Relaxed structures: P63/mmc LaSeF(10-10) on P21/c HfO2(111)

3 cells of LaSeF(10-10) on 2 of HfO2(111), with [0001] along [10-1]; the film is strained by −1.9% and −4.0% in the plane and +2.4% along its normal. The learned potential PET-MAD placed the film on the substrate, for up to three pairs of terminations. DFT then relaxed up to 6 Å on each side of the interface, with the rest of the substrate held and the rest of the film rigid, and the same atoms of each slab alone.

The interface (30 F, 56 Hf, 30 La, 112 O and 30 Se atoms), relaxed in r2SCAN+rVV10:
258
Lattice="4.1785 6.7073 0 -10.3369 6.7073 0 0 0 53.76" pbc="T T F"
O -1.208 1.411 7.047
O -4.287 8.119 7.047
O -7.187 8.807 7.306
O 0.071 8.807 7.306
O -9.269 6.27 7.359
O -2.011 6.27 7.359
O -5.791 5.434 7.562
O 1.466 5.434 7.562
Hf -3.947 6.417 7.988
Hf 3.311 6.417 7.988
Hf -7.518 6.838 8.056
Hf -0.26 6.838 8.056
Hf -2.227 2.633 8.237
Hf -5.306 9.34 8.237
Hf 1.735 3.395 8.319
Hf -1.344 10.102 8.319
O -3.614 4.27 8.644
O -6.693 10.977 8.644
O -0.323 3.4 8.692
O -3.402 10.108 8.692
O -5.611 7.574 9.171
O 1.647 7.574 9.171
O -8.548 8.248 9.297
O -1.29 8.248 9.297
O -7.802 5.865 9.826
O -0.544 5.865 9.826
O -3.444 6.518 10.024
O 3.813 6.518 10.024
O -5.599 4.09 10.248
O 1.659 4.09 10.248
O -2.209 3.101 10.444
O -5.288 9.808 10.444
Hf -0.353 4.079 10.763
Hf -3.432 10.786 10.763
Hf -3.705 4.56 10.884
Hf -6.784 11.267 10.884
Hf -8.84 7.256 11.04
Hf -1.582 7.256 11.04
Hf -4.972 7.726 11.157
Hf 2.285 7.726 11.157
O -0.002 1.998 11.481
O -3.081 8.706 11.481
O -6.954 7.676 11.675
O 0.303 7.676 11.675
O -1.891 5.281 11.885
O -4.97 11.988 11.885
O -4.714 5.975 12.14
O 2.544 5.975 12.14
O -4.198 3.529 12.595
O -7.277 10.236 12.595
O 0.246 4.245 12.854
O -2.833 10.952 12.854
O -1.958 1.898 13.083
O -5.037 8.605 13.083
O -8.906 7.53 13.263
O -1.648 7.53 13.263
Hf -7.008 8.498 13.625
Hf 0.25 8.498 13.625
Hf -0.057 2.284 13.709
Hf -3.136 8.991 13.709
Hf -5.163 4.954 13.858
Hf 2.095 4.954 13.858
Hf -1.292 5.447 13.942
Hf -4.371 12.154 13.942
O -6.651 6.415 14.304
O 0.607 6.415 14.304
O -3.262 5.34 14.484
O -6.341 12.047 14.484
O 1.792 2.992 14.713
O -1.288 9.7 14.713
O -1.022 3.709 14.972
O -4.101 10.416 14.972
O -0.514 1.234 15.406
O -3.594 7.941 15.406
O -6.407 8.658 15.665
O 0.851 8.658 15.665
O -8.611 6.31 15.894
O -1.353 6.31 15.894
O -5.223 5.235 16.074
O 2.035 5.235 16.074
Hf -3.324 6.203 16.436
Hf -6.403 12.91 16.436
Hf -6.71 6.696 16.52
Hf 0.547 6.696 16.52
Hf -1.479 2.659 16.668
Hf -4.559 9.367 16.668
Hf -7.945 9.86 16.753
Hf -0.687 9.86 16.753
O -2.967 4.12 17.115
O -6.046 10.828 17.115
O 0.421 3.045 17.294
O -2.658 9.753 17.294
O -4.862 7.405 17.524
O 2.396 7.405 17.524
O -7.675 8.122 17.783
O -0.418 8.122 17.783
O -7.168 5.646 18.216
O 0.09 5.646 18.216
O -2.724 6.363 18.475
O -5.803 13.07 18.475
O -4.928 4.016 18.705
O 2.33 4.015 18.705
O -1.539 2.941 18.884
O -4.618 9.648 18.884
Hf 0.359 3.908 19.246
Hf -2.72 10.616 19.246
Hf -3.027 4.401 19.331
Hf -6.106 11.109 19.331
Hf -8.133 7.072 19.479
Hf -0.875 7.072 19.479
Hf -1.182 0.858 19.564
Hf -4.261 7.565 19.564
O 0.716 1.826 19.925
O -2.363 8.533 19.925
O -6.232 7.458 20.105
O 1.026 7.458 20.105
O -1.178 5.11 20.334
O -4.258 11.818 20.334
O -3.992 5.827 20.593
O 3.266 5.827 20.593
O -3.5 3.357 21.032
O -6.576 10.077 21.022
O 0.954 4.092 21.305
O -2.121 10.765 21.289
O -1.235 1.713 21.522
O -4.324 8.426 21.5
O -8.207 7.347 21.674
O -0.927 7.343 21.725
Hf -6.296 8.318 22.018
Hf 0.674 2.098 22.115
Hf 0.969 8.353 22.064
Hf -2.429 8.805 22.141
Hf -4.5 4.781 22.282
Hf 2.8 4.794 22.315
Hf -7.869 5.264 22.396
Hf -0.577 5.273 22.436
O -5.999 6.252 22.676
O 1.291 6.287 22.81
O -2.562 5.158 22.949
O -5.665 11.875 22.95
O -7.804 9.515 23.115
O -0.578 9.515 23.19
O -0.292 3.5 23.409
O -3.425 10.211 23.378
O 0.362 1.018 23.83
O -2.859 7.768 23.827
O -5.692 8.441 24.033
O -2.531 1.893 24.076
O -4.608 5.116 24.4
O -7.892 6.062 24.381
O -0.66 5.936 24.541
O 2.688 4.986 24.592
Hf -2.71 5.986 24.848
Hf -6.039 6.573 24.927
Hf -0.549 2.339 25.047
Hf 1.278 6.743 24.974
Hf -5.722 12.621 24.988
Hf -3.789 9.189 25.112
Hf -7.135 9.627 25.096
Hf -4.323 2.991 25.276
O -5.354 10.598 25.573
O 1.329 2.76 25.812
O 3.089 7.189 25.801
O -2.037 9.645 25.808
O -2.81 4.256 26.042
O -4.089 7.234 25.971
O 0.279 7.983 26.143
O -6.755 8.022 26.337
F -6.141 5.425 26.602
F -9.142 6.602 26.734
F -0.757 2.861 27.021
La -8.872 8.61 28.107
La -5.334 6.843 28.247
La -1.979 4.294 28.377
Se 0.896 4.94 29.125
Se -2.502 7.201 29.159
Se -6.029 9.539 29.222
Se -4.724 3.836 29.324
Se -8.075 6.037 29.525
Se -1.258 1.511 29.553
La 0.158 7.67 30.582
F -8.758 8.902 30.622
La -3.27 9.97 30.607
La -6.745 12.162 30.626
F -1.881 4.421 30.742
F -5.27 6.732 30.677
F -1.57 8.799 31.81
La -0.163 3.231 31.904
La -3.651 5.495 31.919
F 1.814 6.481 31.865
La -7.086 7.745 31.893
F -5.026 11.015 31.868
Se -2.972 2.663 33.099
Se -6.412 4.915 33.097
Se -0.89 6.046 33.146
Se -9.865 7.145 33.108
Se -4.309 8.281 33.148
Se -7.761 10.502 33.153
La 1.891 6.595 34.344
La -1.554 8.831 34.344
La -5 11.067 34.344
F -0.202 3.234 34.38
F -3.648 5.47 34.38
F -7.093 7.706 34.38
La -1.921 4.36 35.638
La -5.367 6.596 35.638
F 0.165 7.707 35.602
La -8.813 8.832 35.638
F -3.281 9.942 35.602
F -6.727 12.178 35.602
Se -1.243 1.563 36.856
Se -4.689 3.799 36.856
Se 0.846 4.916 36.856
Se -8.135 6.035 36.856
Se -2.6 7.152 36.856
Se -6.046 9.388 36.856
F -1.925 4.352 38.111
F -5.371 6.588 38.111
La 0.168 7.713 38.075
F -8.816 8.823 38.111
La -3.277 9.949 38.075
La -6.723 12.185 38.075
F 1.887 6.589 39.333
F -1.558 8.824 39.333
F -5.004 11.06 39.333
La -0.199 3.242 39.368
La -3.644 5.478 39.368
La -7.09 7.714 39.368
Se -2.97 2.677 40.584
Se -6.416 4.913 40.584
Se -0.88 6.032 40.585
Se -9.861 7.149 40.584
Se -4.325 8.268 40.585
Se -7.771 10.503 40.585
F -0.2 3.235 41.814
F -3.646 5.471 41.814
La 1.89 6.593 41.818
F -7.091 7.707 41.814
La -1.555 8.829 41.818
La -5.001 11.065 41.818
La -1.925 4.357 43.083
La -5.371 6.593 43.083
F 0.163 7.703 43.072
La -8.816 8.828 43.083
F -3.283 9.939 43.072
F -6.728 12.175 43.072
Se -1.211 1.59 44.323
Se -4.657 3.826 44.323
Se 0.806 4.877 44.322
Se -8.103 6.062 44.323
Se -2.639 7.113 44.322
Se -6.085 9.349 44.322
La 0.167 7.705 45.477
La -3.279 9.941 45.477
La -6.724 12.177 45.477
F 1.889 6.587 46.742
F -1.557 8.822 46.742
F -5.003 11.058 46.742

The strained slab of P63/mmc LaSeF(10-10) alone (30 F, 30 La and 30 Se atoms), relaxed in r2SCAN+rVV10:
90
Lattice="4.1785 6.7073 0 -10.3369 6.7073 0 0 0 33.6" pbc="T T F"
F -0.207 3.251 6.91
F -3.653 5.486 6.91
F -7.098 7.722 6.91
La -1.93 4.369 8.175
La -5.375 6.604 8.175
La -8.821 8.84 8.175
Se -1.291 1.535 9.308
Se -4.737 3.77 9.308
Se 0.877 4.968 9.308
Se -8.182 6.006 9.308
Se -2.569 7.204 9.308
Se -6.014 9.44 9.308
F -1.928 4.37 10.573
F -5.373 6.606 10.573
La 0.159 7.724 10.593
F -8.819 8.841 10.573
La -3.286 9.959 10.593
La -6.732 12.195 10.593
La -0.206 3.252 11.831
La -3.651 5.488 11.831
F 1.881 6.604 11.839
La -7.097 7.723 11.831
F -1.565 8.839 11.839
F -5.011 11.075 11.839
Se -2.971 2.696 13.062
Se -6.417 4.931 13.062
Se -0.885 6.044 13.063
Se -9.863 7.167 13.062
Se -4.331 8.28 13.063
Se -7.776 10.516 13.063
F -0.208 3.248 14.325
F -3.654 5.484 14.325
La 1.885 6.609 14.289
F -7.1 7.719 14.325
La -1.56 8.845 14.289
La -5.006 11.081 14.289
F 0.158 7.72 15.547
F -3.287 9.956 15.547
F -6.733 12.192 15.547
La -1.928 4.374 15.583
La -5.373 6.61 15.583
La -8.819 8.845 15.583
Se -1.25 1.577 16.801
Se -4.695 3.813 16.801
Se 0.839 4.93 16.801
Se -8.141 6.048 16.801
Se -2.606 7.166 16.801
Se -6.052 9.402 16.801
La 0.162 7.727 18.02
La -3.283 9.963 18.02
La -6.729 12.199 18.02
F -1.931 4.366 18.056
F -5.377 6.601 18.056
F -8.822 8.837 18.056
La -0.205 3.256 19.314
La -3.65 5.492 19.314
F 1.881 6.602 19.277
La -7.096 7.727 19.314
F -1.564 8.838 19.277
F -5.01 11.074 19.277
Se -2.976 2.691 20.529
Se -6.422 4.927 20.529
Se -0.886 6.046 20.53
Se -9.867 7.162 20.529
Se -4.332 8.281 20.53
Se -7.777 10.517 20.53
F -0.206 3.249 21.759
F -3.652 5.485 21.759
La 1.884 6.607 21.763
F -7.097 7.72 21.759
La -1.562 8.843 21.763
La -5.007 11.079 21.763
La -1.931 4.37 23.028
La -5.377 6.606 23.028
F 0.157 7.717 23.017
La -8.822 8.842 23.028
F -3.289 9.953 23.017
F -6.734 12.189 23.017
Se -1.218 1.604 24.268
Se -4.663 3.84 24.268
Se 0.8 4.891 24.267
Se -8.109 6.075 24.268
Se -2.646 7.127 24.267
Se -6.091 9.362 24.267
La 0.161 7.719 25.422
La -3.285 9.954 25.422
La -6.731 12.19 25.422
F 1.882 6.6 26.687
F -1.563 8.836 26.687
F -5.009 11.072 26.687
